Relaxed structures from a DFT study of Ta (Im-3m); in uniaxial strain normal to (110)

They can include metastable forms, forms that only their symmetry keeps from distorting, and reference structures, such as a clean host or a free molecule. Many lattices were held, and may come from another functional.

The crystal (Ta), relaxed in r2SCAN with its uniaxial tensile strain held at 1.2% and no other strain:
{"group": "Fmmm", "cell": {"a": 3.303, "b": 4.671, "c": 4.727}, "sites": [["Ta", "4a", 0, 0, 0]]}

The crystal (Ta), relaxed in r2SCAN with its uniaxial tensile strain held at 3% and no other strain:
{"group": "Fmmm", "cell": {"a": 3.303, "b": 4.671, "c": 4.811}, "sites": [["Ta", "4a", 0, 0, 0]]}

The crystal (Ta), relaxed in r2SCAN with its uniaxial tensile strain held at 6% and no other strain:
{"group": "Fmmm", "cell": {"a": 3.303, "b": 4.671, "c": 4.951}, "sites": [["Ta", "4a", 0, 0, 0]]}

The crystal (Ta), relaxed in r2SCAN with its uniaxial tensile strain held at 9% and no other strain:
{"group": "Fmmm", "cell": {"a": 3.303, "b": 4.671, "c": 5.091}, "sites": [["Ta", "4a", 0, 0, 0]]}

The crystal (Ta), relaxed in r2SCAN with its uniaxial tensile strain held at 12% and no other strain:
{"group": "Fmmm", "cell": {"a": 3.303, "b": 4.671, "c": 5.232}, "sites": [["Ta", "4a", 0, 0, 0]]}

The crystal (Ta), relaxed in r2SCAN with its uniaxial tensile strain held at 15% and no other strain:
{"group": "Fmmm", "cell": {"a": 3.303, "b": 4.671, "c": 5.372}, "sites": [["Ta", "4a", 0, 0, 0]]}

The crystal (Ta), relaxed in r2SCAN with its uniaxial tensile strain held at 18% and no other strain:
{"group": "Fmmm", "cell": {"a": 3.303, "b": 4.671, "c": 5.512}, "sites": [["Ta", "4a", 0, 0, 0]]}

The crystal (Ta), relaxed in r2SCAN with its uniaxial tensile strain held at 21% and no other strain:
{"group": "Fmmm", "cell": {"a": 3.303, "b": 4.671, "c": 5.652}, "sites": [["Ta", "4a", 0, 0, 0]]}

The crystal (Ta), relaxed in r2SCAN with its uniaxial tensile strain held at 24% and no other strain:
{"group": "Fmmm", "cell": {"a": 3.303, "b": 4.671, "c": 5.792}, "sites": [["Ta", "4a", 0, 0, 0]]}

The crystal (Ta), relaxed in r2SCAN with its uniaxial tensile strain held at 27% and no other strain:
{"group": "Fmmm", "cell": {"a": 3.303, "b": 4.671, "c": 5.932}, "sites": [["Ta", "4a", 0, 0, 0]]}

The crystal (Ta), relaxed in r2SCAN with its uniaxial tensile strain held at 30% and no other strain:
{"group": "Fmmm", "cell": {"a": 3.303, "b": 4.671, "c": 6.072}, "sites": [["Ta", "4a", 0, 0, 0]]}

The crystal (Ta), relaxed in r2SCAN with its uniaxial tensile strain held at 33% and no other strain:
{"group": "Fmmm", "cell": {"a": 3.303, "b": 4.671, "c": 6.212}, "sites": [["Ta", "4a", 0, 0, 0]]}

The crystal (Ta), relaxed in r2SCAN with its uniaxial tensile strain held at 36% and no other strain:
{"group": "Fmmm", "cell": {"a": 3.303, "b": 4.671, "c": 6.353}, "sites": [["Ta", "4a", 0, 0, 0]]}

The crystal (Ta), relaxed in r2SCAN with its uniaxial tensile strain held at 39% and no other strain:
{"group": "Fmmm", "cell": {"a": 3.303, "b": 4.671, "c": 6.493}, "sites": [["Ta", "4a", 0, 0, 0]]}

The crystal (Ta), relaxed in PBEsol with its uniaxial tensile strain held at 1.2% and no other strain:
{"group": "Fmmm", "cell": {"a": 3.28, "b": 4.639, "c": 4.695}, "sites": [["Ta", "4a", 0, 0, 0]]}

The crystal (Ta), relaxed in PBEsol with its uniaxial tensile strain held at 3% and no other strain:
{"group": "Fmmm", "cell": {"a": 3.28, "b": 4.639, "c": 4.778}, "sites": [["Ta", "4a", 0, 0, 0]]}

The crystal (Ta), relaxed in PBEsol with its uniaxial tensile strain held at 6% and no other strain:
{"group": "Fmmm", "cell": {"a": 3.28, "b": 4.639, "c": 4.917}, "sites": [["Ta", "4a", 0, 0, 0]]}

The crystal (Ta), relaxed in PBEsol with its uniaxial tensile strain held at 9% and no other strain:
{"group": "Fmmm", "cell": {"a": 3.28, "b": 4.639, "c": 5.056}, "sites": [["Ta", "4a", 0, 0, 0]]}

The crystal (Ta), relaxed in PBEsol with its uniaxial tensile strain held at 12% and no other strain:
{"group": "Fmmm", "cell": {"a": 3.28, "b": 4.639, "c": 5.196}, "sites": [["Ta", "4a", 0, 0, 0]]}

The crystal (Ta), relaxed in PBEsol with its uniaxial tensile strain held at 15% and no other strain:
{"group": "Fmmm", "cell": {"a": 3.28, "b": 4.639, "c": 5.335}, "sites": [["Ta", "4a", 0, 0, 0]]}

The crystal (Ta), relaxed in PBEsol with its uniaxial tensile strain held at 18% and no other strain:
{"group": "Fmmm", "cell": {"a": 3.28, "b": 4.639, "c": 5.474}, "sites": [["Ta", "4a", 0, 0, 0]]}

The crystal (Ta), relaxed in PBEsol with its uniaxial tensile strain held at 21% and no other strain:
{"group": "Fmmm", "cell": {"a": 3.28, "b": 4.639, "c": 5.613}, "sites": [["Ta", "4a", 0, 0, 0]]}

The crystal (Ta), relaxed in PBEsol with its uniaxial tensile strain held at 24% and no other strain:
{"group": "Fmmm", "cell": {"a": 3.28, "b": 4.639, "c": 5.752}, "sites": [["Ta", "4a", 0, 0, 0]]}

The crystal (Ta), relaxed in PBEsol with its uniaxial tensile strain held at 27% and no other strain:
{"group": "Fmmm", "cell": {"a": 3.28, "b": 4.639, "c": 5.891}, "sites": [["Ta", "4a", 0, 0, 0]]}

The crystal (Ta), relaxed in PBEsol with its uniaxial tensile strain held at 30% and no other strain:
{"group": "Fmmm", "cell": {"a": 3.28, "b": 4.639, "c": 6.031}, "sites": [["Ta", "4a", 0, 0, 0]]}

The crystal (Ta), relaxed in PBEsol with its uniaxial tensile strain held at 33% and no other strain:
{"group": "Fmmm", "cell": {"a": 3.28, "b": 4.639, "c": 6.17}, "sites": [["Ta", "4a", 0, 0, 0]]}

The crystal (Ta), relaxed in PBEsol with its uniaxial tensile strain held at 36% and no other strain:
{"group": "Fmmm", "cell": {"a": 3.28, "b": 4.639, "c": 6.309}, "sites": [["Ta", "4a", 0, 0, 0]]}

The crystal (Ta), relaxed in PBEsol with its uniaxial tensile strain held at 39% and no other strain:
{"group": "Fmmm", "cell": {"a": 3.28, "b": 4.639, "c": 6.448}, "sites": [["Ta", "4a", 0, 0, 0]]}

The crystal (Ta), relaxed in RPBE with its uniaxial tensile strain held at 1.2% and no other strain:
{"group": "Fmmm", "cell": {"a": 3.337, "b": 4.72, "c": 4.777}, "sites": [["Ta", "4a", 0, 0, 0]]}

The crystal (Ta), relaxed in RPBE with its uniaxial tensile strain held at 3% and no other strain:
{"group": "Fmmm", "cell": {"a": 3.337, "b": 4.72, "c": 4.861}, "sites": [["Ta", "4a", 0, 0, 0]]}

The crystal (Ta), relaxed in RPBE with its uniaxial tensile strain held at 6% and no other strain:
{"group": "Fmmm", "cell": {"a": 3.337, "b": 4.72, "c": 5.003}, "sites": [["Ta", "4a", 0, 0, 0]]}

The crystal (Ta), relaxed in RPBE with its uniaxial tensile strain held at 9% and no other strain:
{"group": "Fmmm", "cell": {"a": 3.337, "b": 4.72, "c": 5.145}, "sites": [["Ta", "4a", 0, 0, 0]]}

The crystal (Ta), relaxed in RPBE with its uniaxial tensile strain held at 12% and no other strain:
{"group": "Fmmm", "cell": {"a": 3.337, "b": 4.72, "c": 5.286}, "sites": [["Ta", "4a", 0, 0, 0]]}

The crystal (Ta), relaxed in RPBE with its uniaxial tensile strain held at 15% and no other strain:
{"group": "Fmmm", "cell": {"a": 3.337, "b": 4.72, "c": 5.428}, "sites": [["Ta", "4a", 0, 0, 0]]}

The crystal (Ta), relaxed in RPBE with its uniaxial tensile strain held at 18% and no other strain:
{"group": "Fmmm", "cell": {"a": 3.337, "b": 4.72, "c": 5.569}, "sites": [["Ta", "4a", 0, 0, 0]]}

The crystal (Ta), relaxed in RPBE with its uniaxial tensile strain held at 21% and no other strain:
{"group": "Fmmm", "cell": {"a": 3.337, "b": 4.72, "c": 5.711}, "sites": [["Ta", "4a", 0, 0, 0]]}

The crystal (Ta), relaxed in RPBE with its uniaxial tensile strain held at 24% and no other strain:
{"group": "Fmmm", "cell": {"a": 3.337, "b": 4.72, "c": 5.853}, "sites": [["Ta", "4a", 0, 0, 0]]}

The crystal (Ta), relaxed in RPBE with its uniaxial tensile strain held at 27% and no other strain:
{"group": "Fmmm", "cell": {"a": 3.337, "b": 4.72, "c": 5.994}, "sites": [["Ta", "4a", 0, 0, 0]]}

The crystal (Ta), relaxed in RPBE with its uniaxial tensile strain held at 30% and no other strain:
{"group": "Fmmm", "cell": {"a": 3.337, "b": 4.72, "c": 6.136}, "sites": [["Ta", "4a", 0, 0, 0]]}

The crystal (Ta), relaxed in RPBE with its uniaxial tensile strain held at 33% and no other strain:
{"group": "Fmmm", "cell": {"a": 3.337, "b": 4.72, "c": 6.277}, "sites": [["Ta", "4a", 0, 0, 0]]}

The crystal (Ta), relaxed in RPBE with its uniaxial tensile strain held at 36% and no other strain:
{"group": "Fmmm", "cell": {"a": 3.337, "b": 4.72, "c": 6.419}, "sites": [["Ta", "4a", 0, 0, 0]]}

The crystal (Ta), relaxed in RPBE with its uniaxial tensile strain held at 39% and no other strain:
{"group": "Fmmm", "cell": {"a": 3.337, "b": 4.72, "c": 6.561}, "sites": [["Ta", "4a", 0, 0, 0]]}
